Relaxed structures: F-43m AlP(110) on Cmcm CaSO4(001)

4 cells of AlP(110) on 4 of CaSO4(001), with [1-11] along [1-10]; the film is strained by +4.6% and −2.8% in the plane and +0.1% along its normal. The learned potential PET-MAD placed the film on the substrate, for up to three pairs of terminations. DFT then relaxed up to 6 Å on each side of the interface, with the rest of the substrate held and the rest of the film rigid, and the same atoms of each slab alone.

The interface (40 Al, 24 Ca, 96 O, 40 P and 24 S atoms), relaxed in r2SCAN+rVV10:
224
Lattice="-9.2968 0 0 3.5684 -9.2339 0 0 0 53.76" pbc="T T F"
O -1.87 -8.361 7.33
O 2.778 -8.361 7.33
O -5.979 -3.744 7.33
O -1.33 -3.744 7.33
O -3.968 -7.781 8.448
O 0.68 -7.781 8.448
O -6.846 -6.206 8.442
O -2.198 -6.206 8.442
O -3.428 -3.164 8.448
O 1.22 -3.164 8.448
O -6.306 -1.589 8.442
O -1.658 -1.589 8.442
S -2.485 -7.666 8.46
S 2.164 -7.666 8.46
S -6.593 -3.049 8.46
S -1.944 -3.049 8.46
Ca -4.59 -5.302 8.551
Ca 0.058 -5.302 8.551
Ca -8.699 -0.685 8.551
Ca -4.05 -0.685 8.551
O -1.937 -8.275 9.706
O 2.712 -8.275 9.706
O -6.045 -3.658 9.706
O -1.397 -3.658 9.706
O -4.339 -5.573 10.819
O 0.31 -5.573 10.819
O -8.447 -0.956 10.819
O -3.799 -0.956 10.819
Ca -1.691 -8.547 11.995
Ca 2.958 -8.547 11.995
O -4.062 -7.676 12.01
O 0.586 -7.676 12.01
S -3.753 -6.232 12.007
S 0.896 -6.232 12.007
O -6.93 -6.093 12.012
O -2.282 -6.093 12.012
Ca -5.799 -3.93 11.995
Ca -1.151 -3.93 11.995
O -3.522 -3.06 12.01
O 1.126 -3.06 12.01
S -7.861 -1.615 12.007
S -3.213 -1.615 12.007
O -6.39 -1.476 12.012
O -1.742 -1.476 12.012
O -4.347 -5.563 13.184
O 0.302 -5.563 13.184
O -8.455 -0.946 13.184
O -3.807 -0.946 13.184
O -1.922 -8.288 14.31
O 2.727 -8.288 14.31
O -6.03 -3.671 14.31
O -1.382 -3.671 14.31
O -3.978 -7.765 15.49
O 0.671 -7.765 15.49
S -2.509 -7.628 15.49
S 2.139 -7.628 15.49
O -6.85 -6.185 15.49
O -2.202 -6.185 15.49
Ca -4.575 -5.307 15.49
Ca 0.074 -5.307 15.49
O -3.438 -3.148 15.49
O 1.211 -3.148 15.49
S -6.618 -3.011 15.49
S -1.969 -3.011 15.49
O -6.311 -1.568 15.49
O -1.662 -1.568 15.49
Ca -8.683 -0.69 15.49
Ca -4.035 -0.69 15.49
O -1.922 -8.288 16.669
O 2.727 -8.288 16.669
O -6.03 -3.671 16.669
O -1.382 -3.671 16.669
O -4.347 -5.563 17.796
O 0.302 -5.563 17.796
O -8.455 -0.946 17.796
O -3.807 -0.946 17.796
Ca -1.694 -8.544 18.975
Ca 2.955 -8.544 18.975
O -4.066 -7.666 18.975
O 0.582 -7.666 18.975
S -3.759 -6.223 18.975
S 0.889 -6.223 18.975
O -6.939 -6.086 18.975
O -2.291 -6.086 18.975
Ca -5.802 -3.927 18.975
Ca -1.154 -3.927 18.975
O -3.526 -3.049 18.975
O 1.122 -3.049 18.975
S -7.868 -1.606 18.975
S -3.219 -1.606 18.975
O -6.399 -1.469 18.975
O -1.751 -1.469 18.975
O -4.347 -5.563 20.155
O 0.302 -5.563 20.155
O -8.455 -0.946 20.155
O -3.807 -0.946 20.155
O -1.922 -8.288 21.281
O 2.727 -8.288 21.281
O -6.03 -3.671 21.281
O -1.382 -3.671 21.281
O -4.009 -7.726 22.426
Ca -4.055 -0.669 22.4
O 0.669 -7.736 22.469
S -2.529 -7.637 22.459
S 2.145 -7.619 22.466
O -6.84 -6.171 22.483
O -2.195 -6.194 22.464
Ca -4.548 -5.287 22.505
Ca 0.058 -5.312 22.518
O 1.201 -3.169 22.481
O -3.426 -3.147 22.478
S -6.623 -3.023 22.472
S -1.954 -3.009 22.473
O -6.331 -1.576 22.472
O -1.639 -1.566 22.469
Ca -8.679 -0.674 22.463
O -1.994 -8.36 23.619
O 2.743 -8.291 23.637
O -6.03 -3.683 23.662
O -1.353 -3.682 23.652
O -3.826 -0.875 24.587
O -8.255 -0.574 24.797
O -4.239 -5.376 24.977
O -2 -6.276 25.258
O 0.406 -5.284 25.254
O 0.67 -7.673 25.683
O -3.54 -2.999 25.734
O 0.958 -2.759 25.817
S -3.277 -1.543 25.785
O -1.79 -1.399 25.787
Ca 2.955 -8.488 25.935
S -3.305 -6.077 25.885
Ca -1.647 -8.559 25.951
O -6.79 -6.161 25.965
Ca -5.807 -3.9 26.005
Ca -1.191 -3.726 26.018
S -7.855 -1.387 25.965
S 1.035 -6.304 26.102
O -6.393 -1.444 26.105
O -3.899 -7.352 26.294
O -3.946 -0.962 26.935
O -2.974 -5.159 27.061
O -8.455 -0.642 27.137
O 0.646 -6.138 27.533
P -1.878 -7.62 28.813
P -5.316 -5.229 28.832
P 0.887 -3.069 28.873
P -2 -0.283 28.86
Al 0.437 -7.41 29.023
Al -2.989 -5.527 28.973
Al 0.232 -0.827 29.064
Al -6.211 -3.208 29.503
P -2.102 -4.009 30.649
Al -2.794 -1.636 30.639
P -4.806 -8.611 30.796
Al -2.474 -8.634 30.821
Al -5.819 -6.385 30.815
P -5.173 -1.653 30.844
P 1.144 -6.282 30.926
Al 0.251 -4.075 30.878
P -5.073 -5.173 32.732
Al -2.716 -5.158 32.699
P -2.2 -0.579 32.715
Al 0.161 -0.56 32.732
Al 0.495 -7.552 32.788
P -1.848 -7.439 32.765
Al -5.91 -2.895 32.768
P 1.01 -2.833 32.753
Al -2.533 -8.654 34.675
P -4.89 -8.618 34.676
Al -5.75 -6.346 34.675
P 1.191 -6.309 34.676
P -2.025 -4.001 34.676
Al 0.331 -4.037 34.675
P -5.242 -1.693 34.676
Al -2.885 -1.729 34.675
P -1.849 -7.464 36.608
Al 0.507 -7.5 36.608
P -5.066 -5.155 36.608
Al -2.709 -5.192 36.608
Al -5.926 -2.883 36.608
P 1.015 -2.847 36.608
Al 0.155 -0.575 36.608
P -2.202 -0.538 36.608
Al -2.533 -8.654 38.54
P -4.89 -8.618 38.541
Al -5.75 -6.346 38.54
P 1.191 -6.309 38.541
P -2.025 -4.001 38.541
Al 0.331 -4.037 38.54
P -5.242 -1.693 38.541
Al -2.885 -1.729 38.54
P -1.849 -7.464 40.474
Al 0.507 -7.5 40.473
P -5.066 -5.155 40.474
Al -2.709 -5.192 40.473
Al -5.926 -2.883 40.473
P 1.015 -2.847 40.474
Al 0.155 -0.575 40.473
P -2.202 -0.538 40.474
Al -2.539 -8.673 42.379
P -4.9 -8.64 42.418
Al -5.756 -6.364 42.379
P 1.181 -6.332 42.418
Al 0.325 -4.056 42.379
P -2.036 -4.023 42.418
P -5.252 -1.715 42.418
Al -2.891 -1.748 42.379
P -1.851 -7.463 44.317
P -5.068 -5.155 44.317
P 1.013 -2.847 44.317
P -2.203 -0.538 44.317
Al 0.498 -7.501 44.404
Al -2.718 -5.193 44.404
Al -5.934 -2.885 44.404
Al 0.146 -0.576 44.404
Al -2.739 -9.008 45.827
Al -5.955 -6.699 45.827
Al 0.126 -4.391 45.827
Al -3.091 -2.082 45.827
P -4.96 -8.737 46.419
P 1.12 -6.429 46.419
P -2.096 -4.12 46.419
P -5.312 -1.812 46.419

The strained slab of F-43m AlP(110) alone (40 Al and 40 P atoms), relaxed in r2SCAN+rVV10:
80
Lattice="-9.2968 0 0 3.5684 -9.2339 0 0 0 30.72" pbc="T T F"
P -2.096 -7.689 6.513
P -5.313 -5.382 6.513
P 0.768 -3.073 6.512
P -2.448 -0.764 6.513
Al 0.124 -7.958 7.103
Al -3.092 -5.649 7.104
Al -6.308 -3.342 7.104
Al -0.228 -1.032 7.103
Al -2.707 -8.763 8.531
Al -5.924 -6.455 8.532
Al 0.157 -4.146 8.531
Al -3.06 -1.838 8.531
P -5.06 -8.728 8.615
P 1.021 -6.42 8.615
P -2.196 -4.111 8.615
P -5.412 -1.802 8.614
P -2.023 -7.596 10.52
P -5.239 -5.288 10.521
P 0.841 -2.98 10.52
P -2.376 -0.671 10.52
Al 0.338 -7.628 10.556
Al -2.878 -5.319 10.556
Al -6.095 -3.011 10.555
Al -0.014 -0.703 10.556
Al -2.699 -8.767 12.464
P -5.055 -8.731 12.465
Al -5.915 -6.459 12.464
P 1.026 -6.423 12.465
Al 0.166 -4.151 12.464
P -2.191 -4.114 12.465
P -5.407 -1.806 12.465
Al -3.051 -1.842 12.464
P -2.015 -7.577 14.398
Al 0.342 -7.613 14.397
P -5.231 -5.268 14.398
Al -2.875 -5.305 14.397
Al -6.091 -2.996 14.397
P 0.85 -2.96 14.398
P -2.367 -0.651 14.398
Al -0.01 -0.688 14.397
Al -2.699 -8.767 16.33
P -5.055 -8.731 16.331
Al -5.915 -6.459 16.33
P 1.026 -6.423 16.331
Al 0.166 -4.151 16.33
P -2.191 -4.114 16.331
P -5.407 -1.806 16.331
Al -3.051 -1.842 16.33
P -2.015 -7.577 18.263
Al 0.342 -7.613 18.262
P -5.231 -5.268 18.263
Al -2.875 -5.305 18.262
Al -6.091 -2.996 18.262
P 0.85 -2.96 18.263
P -2.367 -0.651 18.263
Al -0.01 -0.688 18.262
P -5.065 -8.753 20.207
Al -2.704 -8.786 20.169
Al -5.921 -6.477 20.169
P 1.016 -6.445 20.207
Al 0.16 -4.169 20.169
P -2.201 -4.136 20.207
Al -3.057 -1.861 20.169
P -5.417 -1.828 20.207
P -2.017 -7.576 22.107
P -5.233 -5.268 22.107
P 0.848 -2.96 22.107
P -2.369 -0.651 22.107
Al 0.333 -7.614 22.194
Al -2.883 -5.306 22.194
Al -6.1 -2.998 22.194
Al -0.019 -0.689 22.194
Al -2.904 -9.121 23.617
Al -6.12 -6.812 23.617
Al -0.039 -4.504 23.617
Al -3.256 -2.195 23.617
P -5.125 -8.85 24.208
P 0.955 -6.542 24.208
P -2.261 -4.233 24.208
P -5.478 -1.925 24.208
